Relaxed structures: Im-3m W(100) on Pa-3 MgSe2(100)

4 cells of W(100) on 1 of MgSe2(100), with [010] along [010]; the film is strained by +1.9% and +1.9% in the plane and −1.3% along its normal. The learned potential PET-MAD placed the film on the substrate, for up to three pairs of terminations. DFT then relaxed up to 6 Å on each side of the interface, with the rest of the substrate held and the rest of the film rigid, and the same atoms of each slab alone.

The interface (12 Mg, 24 Se and 32 W atoms), relaxed in r2SCAN+rVV10:
68
Lattice="6.4411 0 0 0 6.4411 0 0 0 43.2" pbc="T T F"
Se 5.731 0.814 6.568
Se 3.928 4.031 6.564
Mg 3.337 0.027 7.494
Mg 6.322 3.251 7.494
Se 2.534 2.607 7.885
Se 0.686 5.831 7.888
Se 5.732 2.509 9.918
Se 3.929 5.727 9.92
Mg 3.185 3.2 10.511
Mg 0.034 6.424 10.514
Se 2.534 0.686 11.239
Se 0.686 3.907 11.239
Se 5.755 0.686 13.087
Se 3.907 3.907 13.087
Mg 3.22 0 13.773
Mg 0 3.22 13.773
Se 2.534 2.534 14.459
Se 0.686 5.755 14.459
Se 5.755 2.534 16.308
Se 3.907 5.755 16.308
Mg 0 0 16.994
Mg 3.22 3.22 16.994
Se 2.534 0.686 17.68
Se 0.686 3.907 17.68
Se 5.806 0.679 19.517
Se 3.946 3.921 19.563
Mg 3.28 0.04 20.131
Mg 6.436 3.179 20.294
Se 0.815 5.68 20.848
Se 2.548 2.533 20.944
Se 5.853 2.674 22.818
Mg 6.365 0.287 22.975
Mg 3.521 3.274 23.286
Se 4.287 5.71 23.828
Se 1.822 1.232 24.434
Se 1.263 4.412 24.646
W 6.216 2.574 25.818
W 5.992 5.881 25.946
W 2.884 5.934 26.009
W 2.898 2.724 26.079
W 4.532 1.108 27.443
W 1.278 4.299 27.449
W 4.556 4.295 27.449
W 1.254 1.066 27.461
W 6.117 2.698 29.028
W 2.913 5.908 29.041
W 6.125 5.917 29.038
W 2.901 2.685 29.052
W 1.298 1.083 30.561
W 4.519 1.083 30.568
W 1.297 4.304 30.554
W 4.517 4.304 30.565
W 2.907 2.695 32.147
W 6.127 2.695 32.147
W 2.907 5.915 32.147
W 6.127 5.915 32.147
W 1.297 1.085 33.661
W 4.518 1.085 33.661
W 1.297 4.305 33.661
W 4.518 4.305 33.661
W 2.909 2.696 35.304
W 6.13 2.696 35.304
W 2.909 5.916 35.304
W 6.13 5.916 35.304
W 1.303 1.085 36.647
W 4.524 1.085 36.647
W 1.303 4.305 36.647
W 4.524 4.305 36.647

The slab of Pa-3 MgSe2(100) alone (12 Mg and 24 Se atoms), relaxed in r2SCAN+rVV10:
36
Lattice="6.4411 0 0 0 6.4411 0 0 0 30.72" pbc="T T F"
Se 3.928 4.031 6.548
Se 5.731 0.814 6.552
Mg 3.337 0.027 7.479
Mg 6.322 3.251 7.479
Se 2.534 2.607 7.87
Se 0.686 5.831 7.872
Se 5.732 2.509 9.903
Se 3.929 5.727 9.904
Mg 3.185 3.2 10.495
Mg 0.034 6.424 10.499
Se 2.534 0.686 11.223
Se 0.686 3.907 11.223
Se 5.755 0.686 13.072
Se 3.907 3.907 13.072
Mg 3.22 0 13.758
Mg 0 3.22 13.758
Se 2.534 2.534 14.444
Se 0.686 5.755 14.444
Se 5.755 2.534 16.292
Se 3.907 5.755 16.292
Mg 0 0 16.978
Mg 3.22 3.22 16.978
Se 2.534 0.686 17.665
Se 0.686 3.907 17.665
Se 5.749 0.704 19.482
Se 3.909 3.922 19.484
Mg 6.404 3.215 20.227
Mg 3.253 6.436 20.226
Se 2.518 2.526 20.813
Se 0.699 5.75 20.811
Se 5.751 2.631 22.851
Se 3.908 5.845 22.85
Mg 0.119 0.049 23.244
Mg 3.098 3.266 23.246
Se 2.512 0.829 24.172
Se 0.71 4.053 24.172

The strained slab of Im-3m W(100) alone (32 W atoms), relaxed in r2SCAN+rVV10:
32
Lattice="6.4411 0 0 0 6.4411 0 0 0 24" pbc="T T F"
W 2.728 2.51 6.685
W 6.354 2.917 6.685
W 5.949 5.73 6.685
W 3.133 6.137 6.685
W 1.287 1.069 8.121
W 4.574 1.136 8.121
W 4.507 4.29 8.121
W 1.354 4.357 8.121
W 2.921 2.703 9.697
W 6.161 2.723 9.697
W 2.941 5.944 9.697
W 6.141 5.923 9.697
W 1.323 1.105 11.236
W 4.539 1.101 11.236
W 1.318 4.321 11.237
W 4.543 4.326 11.236
W 2.93 2.713 12.813
W 6.151 2.713 12.813
W 2.93 5.934 12.813
W 6.151 5.934 12.813
W 1.321 1.103 14.327
W 4.541 1.103 14.327
W 1.321 4.324 14.327
W 4.541 4.324 14.327
W 2.933 2.714 15.97
W 6.154 2.714 15.97
W 2.933 5.935 15.97
W 6.154 5.935 15.97
W 1.327 1.103 17.313
W 4.547 1.103 17.313
W 1.327 4.324 17.313
W 4.547 4.324 17.313
